Relaxed structures from a DFT study of one Cr atom on free-standing pristine monolayer 1T-SnS2

They can include metastable forms and reference structures, such as a clean host or a free molecule. Learned potentials proposed many of the starting structures, and made any amorphous part.

A slab (CrS32Sn16, net moment 2 μB), relaxed in r2SCAN+rVV10:
49
Lattice="14.6204 0 0 -7.3102 12.6617 0 0 0 17" pbc="T T F"
S 1.065 2.727 6.785
S 11.724 2.727 6.785
S 6.394 11.958 6.785
S 4.572 2.635 6.974
S 8.217 2.636 6.974
S -0.916 5.815 6.979
S 2.739 5.811 6.974
S 6.395 5.804 6.96
S 10.05 5.811 6.974
S -2.736 8.974 6.969
S 0.904 8.974 6.969
S 4.561 8.967 6.974
S 8.228 8.967 6.974
S -4.562 12.13 6.979
S -0.916 12.127 6.969
S 2.73 12.129 6.979
Sn 13.705 1.584 7.663
Sn 2.763 1.575 8.443
Sn 6.394 1.576 8.438
Sn 10.025 1.575 8.443
Sn -2.748 4.774 8.443
Sn 0.916 4.775 8.443
Sn 4.572 4.752 8.432
Sn 8.217 4.752 8.432
Sn -4.564 7.918 8.438
Sn -0.916 7.927 8.445
Sn 2.733 7.919 8.438
Sn 6.394 7.909 8.432
Sn -6.379 11.063 8.443
Sn -2.733 11.074 8.445
Sn 0.901 11.074 8.445
Sn 4.547 11.064 8.443
S 4.593 0.527 9.906
S 8.196 0.527 9.906
S 2.727 3.687 9.889
S 6.395 3.7 9.896
S 10.062 3.687 9.889
S -2.755 6.882 9.906
S 0.923 6.883 9.906
S 4.572 6.856 9.896
S 8.217 6.857 9.896
S -4.556 10.003 9.906
S -0.916 10.025 9.916
S 2.725 10.003 9.906
S 6.394 10.039 9.889
S 1.076 0.434 10.006
S 11.713 0.434 10.005
S -0.916 3.883 10.006
Cr 13.705 1.583 10.215

A slab (CrS32Sn16, net moment 4 μB), relaxed in r2SCAN+rVV10:
49
Lattice="14.6204 0 0 -7.3102 12.6617 0 0 0 17" pbc="T T F"
S 0.944 2.68 6.379
S 4.64 2.681 6.387
S 8.227 2.68 6.389
S 11.918 2.678 6.382
S -0.879 5.809 6.409
S 2.779 5.826 6.405
S 6.432 5.788 6.389
S 10.083 5.824 6.404
S -2.721 8.999 6.409
S 0.965 9 6.411
S 4.586 8.987 6.384
S 8.277 8.985 6.381
S -4.519 12.143 6.379
S 2.763 12.143 6.384
S -0.877 12.159 6.405
S 6.431 12.156 6.376
Sn -0.878 1.639 7.789
Sn 2.831 1.637 7.829
Sn 10.034 1.636 7.836
Sn 6.432 7.875 7.836
Sn -6.332 11.085 7.789
Sn 4.575 11.085 7.793
Sn 6.432 1.6 7.878
Sn -2.71 4.778 7.872
Sn 0.952 4.778 7.871
Sn 4.6 4.774 7.878
Sn 8.263 4.773 7.878
Sn -4.529 7.929 7.872
Sn -0.879 7.936 7.874
Sn 2.771 7.93 7.875
Sn -2.698 11.1 7.871
Sn 0.941 11.1 7.875
S 0.894 0.519 9.349
S 4.624 0.538 9.34
S 8.237 0.538 9.343
S -0.879 3.698 9.323
S 2.776 3.739 9.34
S 6.431 3.715 9.336
S 10.086 3.741 9.342
S -2.72 6.873 9.343
S 0.961 6.873 9.344
S 4.582 6.868 9.343
S 8.281 6.868 9.342
S -4.549 10.055 9.323
S -0.88 10.061 9.344
S 2.792 10.055 9.327
S 11.973 0.518 9.352
S 6.433 10.113 9.352
Cr 6.435 12.159 10.624

A slab (CrS32Sn16), relaxed in r2SCAN+rVV10:
49
Lattice="14.6204 0 0 -7.3102 12.6617 0 0 0 17" pbc="T T F"
S 0.963 2.691 6.918
S 11.787 2.697 6.918
S -0.929 5.803 6.924
S 10.04 5.777 6.918
S 4.545 8.899 6.915
S 8.259 8.873 6.872
S -2.712 8.952 6.874
S 0.905 8.982 6.924
S -4.466 12.153 6.872
S -0.897 12.156 6.921
S 2.639 12.185 6.917
S 8.209 2.646 6.99
S 4.54 2.657 6.98
S 2.738 5.804 6.955
S 6.365 5.819 6.978
S 6.586 12.024 7.01
Sn -0.937 1.883 8.276
Sn -6.16 10.947 8.26
Sn 4.293 10.949 8.271
Sn 2.719 1.57 8.444
Sn 6.361 1.599 8.44
Sn 0.915 4.803 8.423
Sn 8.192 4.77 8.438
Sn 11.844 4.798 8.408
Sn -4.534 7.871 8.354
Sn -0.922 7.917 8.363
Sn 2.694 7.885 8.423
Sn 6.397 7.941 8.44
Sn -2.687 11.069 8.356
Sn 0.851 11.083 8.412
Sn 10.003 1.61 8.492
Sn 4.554 4.757 8.457
Cr 6.175 12.257 9.361
S -4.465 9.963 9.811
S 4.543 0.507 9.874
S 8.15 0.517 9.903
S 2.708 3.698 9.898
S 6.368 3.711 9.912
S -0.929 3.81 9.887
S 10.024 3.762 9.9
S -2.737 6.868 9.861
S 0.883 6.876 9.887
S 4.549 6.887 9.897
S 8.229 6.891 9.872
S -0.921 10.013 9.863
S 2.63 9.978 9.887
S 1.071 0.273 9.967
S 6.694 10.016 9.964
S 11.663 0.658 10.128

A slab (CrS32Sn16), relaxed in r2SCAN+rVV10:
49
Lattice="14.6204 0 0 -7.3102 12.6617 0 0 0 17" pbc="T T F"
S 6.196 12.02 6.64
S 11.847 2.632 6.836
S -0.908 5.79 6.849
S 0.876 8.949 6.816
S 4.537 8.887 6.828
S 8.201 8.947 6.836
S -2.753 8.984 6.849
S 2.652 12.151 6.827
S 1.05 2.641 6.882
S 8.238 2.652 6.894
S 2.735 5.772 6.883
S 6.414 5.811 6.894
S 10.052 5.806 6.888
S -0.946 12.148 6.883
S -4.5 12.254 6.882
S 4.577 2.645 6.963
Sn -0.876 1.621 8.07
Sn -6.347 11.096 8.07
Sn 4.455 11.015 8.197
Sn 10.057 1.572 8.342
Sn -2.724 4.767 8.345
Sn -4.546 7.923 8.346
Sn -0.924 7.91 8.296
Sn 2.698 7.886 8.305
Sn 6.387 7.927 8.342
Sn 0.866 11.058 8.305
Sn 6.43 1.592 8.381
Sn 0.909 4.757 8.362
Sn 4.592 4.775 8.381
Sn 8.236 4.757 8.365
Sn -2.738 11.074 8.362
Sn 2.805 1.621 8.513
S -0.922 3.684 9.744
S -4.583 10.025 9.745
S 2.665 9.982 9.726
S 8.263 0.52 9.809
S 6.431 3.715 9.841
S 10.082 3.68 9.805
S -2.734 6.865 9.798
S 0.885 6.856 9.794
S 4.58 6.899 9.809
S 8.226 6.895 9.805
S -0.932 10.003 9.794
Cr 6.764 12.349 9.824
S 11.755 0.281 9.902
S 4.665 0.505 9.874
S 2.768 3.791 9.874
S 6.119 10.043 9.902
S 1.259 0.729 10.36

A slab (CrS32Sn16, net moment 4 μB), relaxed in r2SCAN+rVV10:
49
Lattice="14.6204 0 0 -7.3102 12.6617 0 0 0 17" pbc="T T F"
S 0.969 2.688 6.916
S 11.791 2.694 6.917
S -0.923 5.799 6.924
S 10.046 5.773 6.919
S -2.706 8.948 6.874
S 4.553 8.895 6.916
S 8.266 8.868 6.873
S 0.912 8.978 6.923
S -4.462 12.148 6.873
S -0.89 12.153 6.919
S 2.649 12.181 6.917
S 8.216 2.643 6.989
S 4.545 2.653 6.979
S 2.745 5.801 6.954
S 6.371 5.815 6.979
S 6.593 12.022 7.009
Sn -0.931 1.88 8.273
Sn -6.156 10.939 8.262
Sn 4.304 10.945 8.273
Sn 2.725 1.565 8.442
Sn 6.368 1.595 8.438
Sn 0.922 4.799 8.423
Sn 8.199 4.766 8.439
Sn 11.85 4.795 8.41
Sn -4.527 7.867 8.355
Sn -0.915 7.914 8.362
Sn 2.701 7.881 8.422
Sn 6.403 7.936 8.442
Sn -2.681 11.066 8.355
Sn 0.859 11.08 8.409
Sn 10.01 1.607 8.492
Sn 4.56 4.753 8.455
Cr 6.183 12.258 9.362
S -4.459 9.959 9.812
S 4.55 0.504 9.873
S 8.157 0.513 9.901
S 2.714 3.692 9.897
S 6.374 3.706 9.911
S -0.923 3.807 9.886
S 10.031 3.758 9.901
S -2.73 6.865 9.862
S 0.89 6.872 9.887
S 4.556 6.882 9.897
S 8.235 6.887 9.873
S -0.913 10.01 9.861
S 2.639 9.974 9.886
S 1.076 0.269 9.966
S 6.701 10.011 9.966
S 11.667 0.648 10.127

A slab (CrS32Sn16), relaxed in r2SCAN+rVV10:
49
Lattice="14.6204 0 0 -7.3102 12.6617 0 0 0 17" pbc="T T F"
Cr -6.404 11.119 6.785
S 8.216 8.819 6.994
S -4.414 12.271 6.993
S 6.226 12.271 6.993
S 0.906 2.663 7.109
S 4.575 2.7 7.092
S 8.216 2.679 7.082
S 11.857 2.7 7.092
S -0.917 5.847 7.101
S 2.729 5.847 7.101
S 6.377 5.821 7.093
S 10.055 5.821 7.093
S -2.762 9.016 7.108
S 0.906 9.003 7.101
S 4.574 9.016 7.109
S -0.896 12.176 7.091
S 2.708 12.176 7.091
Sn -0.941 1.64 8.556
Sn 2.753 1.64 8.557
Sn 6.399 1.629 8.553
Sn 10.033 1.629 8.553
Sn -2.756 4.785 8.559
Sn 0.906 4.794 8.565
Sn 4.568 4.785 8.559
Sn 8.216 4.777 8.554
Sn -4.572 7.929 8.556
Sn 6.384 7.929 8.556
Sn -0.917 7.951 8.566
Sn 2.729 7.951 8.566
Sn -2.725 11.129 8.553
Sn 0.906 11.127 8.559
Sn 4.537 11.129 8.553
Sn -6.404 11.119 9.336
S 4.571 0.573 10.019
S 8.216 0.577 10.028
S 11.861 0.573 10.019
S -0.927 3.737 10.024
S 2.739 3.737 10.024
S 6.396 3.729 10.029
S 10.036 3.729 10.029
S -2.75 6.893 10.024
S 0.906 6.899 10.037
S 4.561 6.893 10.024
S 8.216 6.888 10.02
S -0.917 10.068 10.023
S 2.729 10.068 10.023
S 0.906 0.744 10.215
S -4.424 9.977 10.214
S 6.235 9.977 10.214

A slab (CrS32Sn16, net moment 2 μB), relaxed in r2SCAN+rVV10:
49
Lattice="14.6204 0 0 -7.3102 12.6617 0 0 0 17" pbc="T T F"
S 8.204 8.802 6.787
S -4.435 12.234 6.787
S 6.222 12.235 6.787
S 8.205 2.649 6.965
S 0.894 2.66 6.983
S 4.549 2.655 6.977
S 11.859 2.655 6.979
S -0.926 5.819 6.973
S 2.713 5.819 6.973
S 6.371 5.811 6.978
S 10.037 5.811 6.978
S -2.752 8.975 6.982
S 0.894 8.971 6.973
S 4.539 8.974 6.983
S -0.928 12.142 6.978
S 2.716 12.142 6.979
Sn 8.204 11.09 7.662
Sn 2.726 1.619 8.446
Sn 6.382 1.597 8.436
Sn 10.027 1.597 8.437
Sn 13.683 1.619 8.447
Sn 0.894 4.772 8.449
Sn 4.542 4.763 8.441
Sn 8.204 4.754 8.436
Sn 11.866 4.764 8.443
Sn -0.923 7.919 8.448
Sn 2.711 7.919 8.449
Sn 6.357 7.908 8.446
Sn 10.051 7.908 8.446
Sn -2.737 11.082 8.446
Sn 0.894 11.083 8.442
Sn 4.525 11.081 8.447
S 4.536 0.531 9.893
S 8.204 0.545 9.901
S 11.873 0.531 9.894
S -0.945 3.728 9.91
S 2.733 3.728 9.909
S 6.381 3.701 9.9
S 10.027 3.701 9.901
S -2.747 6.849 9.909
S 4.535 6.848 9.909
S 0.894 6.87 9.919
S 8.204 6.884 9.893
S -0.909 10.033 9.909
S 2.695 10.033 9.91
S 0.895 0.729 10.008
S -4.426 9.941 10.007
S 6.213 9.94 10.008
Cr 8.203 11.091 10.213

A slab (CrS32Sn16), relaxed in r2SCAN+rVV10:
49
Lattice="14.6204 0 0 -7.3102 12.6617 0 0 0 17" pbc="T T F"
S 6.153 12.013 6.873
S 1.193 2.641 7.032
S -4.432 12.384 7.036
S 8.201 2.641 7.139
S 11.756 2.676 7.118
S -0.951 5.771 7.103
S 2.728 5.766 7.126
S 6.384 5.787 7.137
S 10.004 5.779 7.113
S 8.19 8.844 7.112
S 0.866 8.947 7.09
S 4.524 8.894 7.098
S -2.793 8.961 7.104
S -0.958 12.148 7.129
S 2.65 12.139 7.101
S 4.656 2.693 7.187
Cr 0.675 0.394 7.638
Sn -0.947 7.899 8.545
Sn 4.503 11.044 8.51
Sn 6.433 1.586 8.645
Sn 9.974 1.572 8.592
Sn 0.896 4.717 8.557
Sn 8.199 4.737 8.637
Sn 4.587 4.785 8.644
Sn 11.815 4.77 8.578
Sn 2.691 7.886 8.561
Sn 6.343 7.856 8.589
Sn 10.036 7.852 8.576
Sn -2.783 11.088 8.561
Sn 0.86 11.057 8.563
Sn 2.956 1.716 8.735
Sn 13.42 1.706 8.734
Sn 8.181 10.77 8.725
S 1.088 0.628 9.991
S 0.865 6.837 10.021
S -2.762 6.85 10.046
S -0.962 9.999 10.023
S 2.709 10.009 10.012
S 4.65 0.507 10.127
S 8.223 0.499 10.082
S 11.763 0.47 10.086
S 6.407 3.705 10.125
S 10.025 3.675 10.077
S -0.952 3.758 10.086
S 2.759 3.785 10.126
S 4.54 6.879 10.08
S 8.191 6.852 10.075
S -4.54 9.963 10.084
S 6.284 9.956 10.083

A slab (CrS32Sn16, net moment 2 μB), relaxed in r2SCAN+rVV10:
49
Lattice="14.6204 0 0 -7.3102 12.6617 0 0 0 17" pbc="T T F"
Cr -0.891 1.551 6.784
S 1.1 2.705 6.994
S 11.738 2.702 6.997
S 6.416 11.913 6.995
S 4.615 2.611 7.098
S 8.217 2.612 7.095
S -0.896 5.761 7.109
S 2.776 5.797 7.095
S 6.414 5.776 7.086
S 10.056 5.797 7.095
S -2.718 8.943 7.107
S 0.929 8.942 7.104
S 4.577 8.916 7.096
S 8.256 8.916 7.099
S -4.561 12.113 7.113
S -0.894 12.101 7.107
S 2.774 12.113 7.11
Sn 2.784 1.563 8.561
Sn 6.416 1.562 8.566
Sn 10.045 1.563 8.555
Sn 0.952 4.736 8.556
Sn 4.598 4.725 8.558
Sn 8.231 4.727 8.556
Sn 11.878 4.737 8.555
Sn -0.894 7.891 8.568
Sn 2.768 7.881 8.563
Sn 6.415 7.873 8.558
Sn 10.064 7.881 8.566
Sn -2.719 11.049 8.571
Sn 0.928 11.048 8.568
Sn 4.584 11.025 8.559
Sn 8.248 11.026 8.561
Sn -0.897 1.555 9.335
S 4.593 0.503 10.031
S 8.238 0.503 10.027
S 2.769 3.67 10.023
S 6.415 3.674 10.034
S 10.062 3.67 10.018
S -2.727 6.832 10.027
S 0.938 6.832 10.026
S 4.596 6.825 10.034
S 8.235 6.825 10.034
S -4.55 9.99 10.031
S -0.894 9.996 10.04
S 2.76 9.989 10.027
S 6.415 9.985 10.023
S 1.085 0.412 10.216
S 11.744 0.41 10.215
S -0.895 3.843 10.213
